Relaxed point defects in La7Ni16 (I-42m)

Each is one defect in a periodic cell, named by the atoms that it adds and removes. Nearby atoms may have rearranged, and its site needn't be the most stable one. Unless it was free, the lattice is the bulk crystal's, which may come from another functional.

One interstitial C atom (CLa7Ni16), relaxed in PBEsol with the lattice free:
24
Lattice="-7.3676 -0.1168 0.0001 7.2509 -7.2509 0 18.1272 -18.1271 7.0481" pbc="T T T"
La 3.639 -3.689 0.012
Ni 2.685 -8.331 0.907
Ni 4.476 -6.415 0.907
Ni -1.003 -4.642 0.907
Ni 0.913 -2.852 0.907
La 5.803 -8.776 1.417
La 1.359 -5.969 1.417
Ni 11.809 -11.858 2.592
Ni 9.971 -10.021 2.592
Ni 13.544 -13.594 2.755
Ni 8.236 -8.285 2.755
La 10.832 -14.623 3.499
La 7.206 -10.998 3.499
C 10.89 -10.94 3.879
Ni 11.995 -17.086 4.363
Ni 13.673 -15.408 4.438
Ni 7.99 -13.839 4.438
Ni 9.668 -12.161 4.362
La 19.643 -19.693 5.569
La 16.639 -16.688 5.569
Ni 19.06 -22.675 6.133
Ni 17.104 -21.074 6.133
Ni 15.257 -19.227 6.133
Ni 13.657 -17.271 6.133
